Relaxed structures: Fm-3m MgSe(100) on R-3m CdCN2(01-12)

6 cells of MgSe(100) on 5 of CdCN2(01-12), with [01-3] along [4-3-11]; the film is strained by +2.5% and +2.0% in the plane and −1.0% along its normal. The learned potential PET-MAD placed the film on the substrate, for up to three pairs of terminations. DFT then relaxed up to 6 Å on each side of the interface, with the rest of the substrate held and the rest of the film rigid, and the same atoms of each slab alone.

The interface (35 C, 35 Cd, 42 Mg, 70 N and 42 Se atoms), relaxed in r2SCAN+rVV10:
224
Lattice="-7.0657 5.2726 0 -3.5329 -10.5452 0 0 0 50.4" pbc="T T F"
N -5.296 -8.666 7.053
N -8.829 -3.394 7.053
N -5.296 -3.394 7.053
N -1.763 -3.394 7.053
N -5.296 1.879 7.053
C -8.829 -4.569 7.366
C -5.296 -4.569 7.366
C -1.764 -4.569 7.366
C -5.296 0.704 7.366
C -1.764 0.704 7.366
Cd -7.062 -7.275 7.452
Cd -3.53 -7.275 7.452
Cd -7.062 -2.002 7.452
Cd -3.53 -2.002 7.452
Cd -7.062 3.27 7.452
N -8.83 -5.762 7.703
N -5.297 -5.762 7.703
N -8.83 -0.49 7.703
N -5.297 -0.49 7.703
N -1.764 -0.49 7.703
N -7.067 -7.413 9.805
N -3.534 -7.413 9.805
N -7.067 -2.14 9.805
N -3.534 -2.14 9.805
N -7.067 3.132 9.805
Cd -8.833 -5.924 10.141
Cd -5.3 -5.924 10.141
Cd -8.833 -0.651 10.141
Cd -5.3 -0.651 10.141
Cd -1.768 -0.651 10.141
C -3.533 -8.567 10.213
C -7.066 -3.294 10.213
C -3.533 -3.294 10.213
C -7.066 1.979 10.213
C -3.533 1.978 10.213
N -3.532 -9.723 10.619
N -7.065 -4.451 10.619
N -3.532 -4.451 10.619
N -7.065 0.822 10.619
N -3.532 0.822 10.619
N -8.832 -6.237 12.502
N -5.299 -6.237 12.502
N -8.832 -0.964 12.502
N -5.299 -0.964 12.502
N -1.766 -0.964 12.502
Cd -3.533 -10.007 12.978
C -5.299 -7.371 12.978
Cd -7.066 -4.734 12.978
Cd -3.533 -4.734 12.978
C -8.832 -2.098 12.978
C -5.299 -2.098 12.978
C -1.766 -2.098 12.978
Cd -7.066 0.538 12.978
Cd -3.533 0.538 12.978
C -5.299 3.175 12.978
N -5.299 -8.505 13.454
N -8.832 -3.232 13.454
N -5.299 -3.232 13.454
N -1.766 -3.232 13.454
N -5.299 2.04 13.454
N -3.533 -10.325 15.324
N -7.066 -5.053 15.324
N -3.533 -5.053 15.324
N -7.066 0.22 15.324
N -3.533 0.22 15.324
Cd -5.299 -8.823 15.799
C -7.066 -6.187 15.799
C -3.533 -6.187 15.799
Cd -8.832 -3.551 15.799
Cd -5.299 -3.551 15.799
Cd -1.766 -3.551 15.799
C -7.066 -0.915 15.799
C -3.533 -0.914 15.799
Cd -5.299 1.722 15.799
C -7.066 4.358 15.799
N -7.066 -7.321 16.275
N -3.533 -7.321 16.275
N -7.066 -2.049 16.275
N -3.533 -2.049 16.275
N -7.066 3.224 16.275
N -5.299 -9.142 18.145
N -8.832 -3.869 18.145
N -5.299 -3.869 18.145
N -1.766 -3.869 18.145
N -5.299 1.403 18.145
Cd -7.066 -7.64 18.621
Cd -3.533 -7.64 18.621
C -8.832 -5.003 18.621
C -5.299 -5.003 18.621
C -1.766 -5.003 18.621
Cd -7.066 -2.367 18.621
Cd -3.533 -2.367 18.621
C -5.299 0.269 18.621
C -1.766 0.269 18.621
Cd -7.066 2.905 18.621
N -8.832 -6.138 19.096
N -5.299 -6.138 19.096
N -8.832 -0.865 19.096
N -5.299 -0.865 19.096
N -1.766 -0.865 19.096
N -3.511 -7.894 20.948
N -7.073 -2.613 20.941
N -3.526 -2.708 20.985
N -7.087 2.522 20.98
N -3.547 2.591 20.971
C -7.077 -3.786 21.308
C -3.533 -9.055 21.354
Cd -8.881 -6.475 21.39
Cd -5.266 -6.401 21.379
Cd -8.814 -1.174 21.429
Cd -1.774 -1.173 21.439
C -3.555 1.459 21.444
C -3.457 -3.819 21.5
Cd -5.289 -1.185 21.524
C -7.117 1.426 21.53
N -7.074 -4.952 21.671
N -3.553 -10.2 21.779
N -3.553 0.333 21.939
N -3.411 -4.934 22.022
N -7.142 0.325 22.086
N -5.331 -6.532 23.654
N -8.843 -3.281 23.678
N -1.625 -1.252 23.749
N -5.416 -1.631 23.791
N -5.373 3.884 23.787
Cd -7.271 -5.155 23.991
Cd -3.421 -10.197 24.183
C -5.168 -7.612 24.193
C -8.762 -2.219 24.244
C -5.224 2.713 24.159
C -5.645 -2.714 24.303
C -2.159 -2.212 24.326
Cd -3.243 0.306 24.329
Cd -3.648 -5.05 24.397
Cd -6.851 0.11 24.447
N -5.101 1.553 24.511
N -5.009 -8.665 24.805
N -8.704 -1.109 24.831
N -5.825 -3.801 24.869
N -2.724 -3.084 24.944
Se -9.309 -3.896 26.941
Mg -4.881 -8.239 26.984
Se -7.378 -7.066 27.039
Mg -6.374 -4.268 26.988
Mg -3.071 -2.83 27.023
Mg -8.473 -1.171 27.005
Se -2.382 -0.21 27.001
Se -7.396 1.649 26.992
Se -3.962 -5.521 27.099
Se -5.775 -1.68 27.195
Mg -4.846 0.917 27.25
Mg -6.401 4.098 27.299
Se -4.834 -8.109 29.731
Mg -7.411 -7.122 29.736
Se -6.619 -4.507 29.739
Mg -9.275 -3.71 29.721
Se -3.085 -2.805 29.734
Se -8.436 -1.053 29.735
Mg -7.534 1.561 29.735
Mg -3.985 -5.445 29.782
Mg -5.756 -1.856 29.783
Mg -2.265 -0.164 29.761
Se -4.845 0.81 29.847
Se -6.674 4.224 29.819
Mg -4.859 -8.057 32.461
Se -7.509 -7.178 32.461
Se -3.976 -5.421 32.461
Mg -6.626 -4.542 32.461
Se -9.275 -3.663 32.461
Mg -3.093 -2.784 32.461
Se -5.742 -1.906 32.461
Mg -8.392 -1.027 32.461
Se -2.21 -0.148 32.461
Mg -4.859 0.731 32.461
Se -7.509 1.609 32.461
Mg -6.626 4.246 32.461
Se -4.859 -8.057 35.158
Mg -7.509 -7.178 35.158
Mg -3.976 -5.421 35.158
Se -6.626 -4.542 35.158
Mg -9.275 -3.663 35.158
Se -3.093 -2.784 35.158
Mg -5.742 -1.906 35.158
Se -8.392 -1.027 35.158
Mg -2.21 -0.148 35.158
Se -4.859 0.731 35.158
Mg -7.509 1.609 35.158
Se -6.626 4.246 35.158
Mg -4.859 -8.057 37.856
Se -7.509 -7.178 37.856
Se -3.976 -5.421 37.856
Mg -6.626 -4.542 37.856
Se -9.275 -3.663 37.856
Mg -3.093 -2.784 37.856
Se -5.742 -1.906 37.856
Mg -8.392 -1.027 37.856
Se -2.21 -0.148 37.856
Mg -4.859 0.731 37.856
Se -7.509 1.609 37.856
Mg -6.626 4.246 37.856
Se -4.859 -8.061 40.515
Se -6.625 -4.546 40.515
Se -3.092 -2.788 40.515
Se -8.392 -1.031 40.515
Se -4.859 0.727 40.515
Se -6.625 4.242 40.515
Mg -7.501 -7.177 40.609
Mg -3.968 -5.419 40.609
Mg -9.267 -3.662 40.609
Mg -5.735 -1.904 40.609
Mg -2.202 -0.147 40.609
Mg -7.501 1.611 40.609
Mg -4.854 -8.056 43.118
Mg -6.621 -4.541 43.118
Mg -3.088 -2.784 43.118
Mg -8.387 -1.026 43.118
Mg -4.854 0.731 43.118
Mg -6.621 4.246 43.118
Se -7.506 -7.183 43.32
Se -3.973 -5.425 43.32
Se -9.272 -3.668 43.32
Se -5.739 -1.91 43.32
Se -2.207 -0.153 43.32
Se -7.506 1.605 43.32

The strained slab of Fm-3m MgSe(100) alone (42 Mg and 42 Se atoms), relaxed in r2SCAN+rVV10:
84
Lattice="-7.0657 5.2726 0 -3.5329 -10.5452 0 0 0 30.24" pbc="T T F"
Se -7.519 -7.077 6.943
Se -3.986 -5.32 6.943
Se -9.285 -3.562 6.943
Se -5.752 -1.805 6.943
Se -2.219 -0.047 6.943
Se -7.519 1.71 6.943
Mg -4.869 -7.955 7.163
Mg -6.635 -4.44 7.163
Mg -3.102 -2.682 7.163
Mg -8.402 -0.925 7.163
Mg -4.869 0.833 7.163
Mg -6.635 4.348 7.163
Mg -7.518 -7.076 9.667
Mg -3.985 -5.319 9.667
Mg -9.284 -3.561 9.667
Mg -5.751 -1.804 9.667
Mg -2.218 -0.046 9.667
Mg -7.518 1.711 9.667
Se -4.869 -7.955 9.756
Se -6.635 -4.44 9.756
Se -3.103 -2.683 9.756
Se -8.402 -0.925 9.756
Se -4.869 0.832 9.756
Se -6.635 4.347 9.756
Mg -4.869 -7.953 12.422
Se -7.519 -7.075 12.422
Se -3.986 -5.317 12.422
Mg -6.636 -4.438 12.422
Se -9.285 -3.559 12.422
Mg -3.103 -2.681 12.422
Se -5.752 -1.802 12.422
Mg -8.402 -0.923 12.422
Se -2.22 -0.045 12.422
Mg -4.869 0.834 12.422
Se -7.519 1.713 12.422
Mg -6.636 4.349 12.422
Se -4.869 -7.953 15.12
Mg -7.519 -7.075 15.12
Mg -3.986 -5.317 15.12
Se -6.636 -4.438 15.12
Mg -9.285 -3.559 15.12
Se -3.103 -2.681 15.12
Mg -5.752 -1.802 15.12
Se -8.402 -0.923 15.12
Mg -2.22 -0.045 15.12
Se -4.869 0.834 15.12
Mg -7.519 1.713 15.12
Se -6.636 4.349 15.12
Mg -4.869 -7.953 17.818
Se -7.519 -7.075 17.818
Se -3.986 -5.317 17.818
Mg -6.636 -4.438 17.818
Se -9.285 -3.559 17.818
Mg -3.103 -2.681 17.818
Se -5.752 -1.802 17.818
Mg -8.402 -0.923 17.818
Se -2.22 -0.045 17.818
Mg -4.869 0.834 17.818
Se -7.519 1.713 17.818
Mg -6.636 4.349 17.818
Se -4.869 -7.957 20.477
Se -6.635 -4.442 20.477
Se -3.102 -2.684 20.477
Se -8.402 -0.927 20.477
Se -4.869 0.831 20.477
Se -6.635 4.346 20.477
Mg -7.511 -7.073 20.571
Mg -3.978 -5.315 20.571
Mg -9.277 -3.558 20.571
Mg -5.744 -1.8 20.571
Mg -2.212 -0.043 20.571
Mg -7.511 1.715 20.571
Mg -4.864 -7.953 23.08
Mg -6.631 -4.438 23.08
Mg -3.098 -2.68 23.08
Mg -8.397 -0.923 23.08
Mg -4.864 0.835 23.08
Mg -6.631 4.35 23.08
Se -7.516 -7.079 23.282
Se -3.983 -5.322 23.282
Se -9.282 -3.564 23.282
Se -5.749 -1.806 23.282
Se -2.217 -0.049 23.282
Se -7.516 1.709 23.282
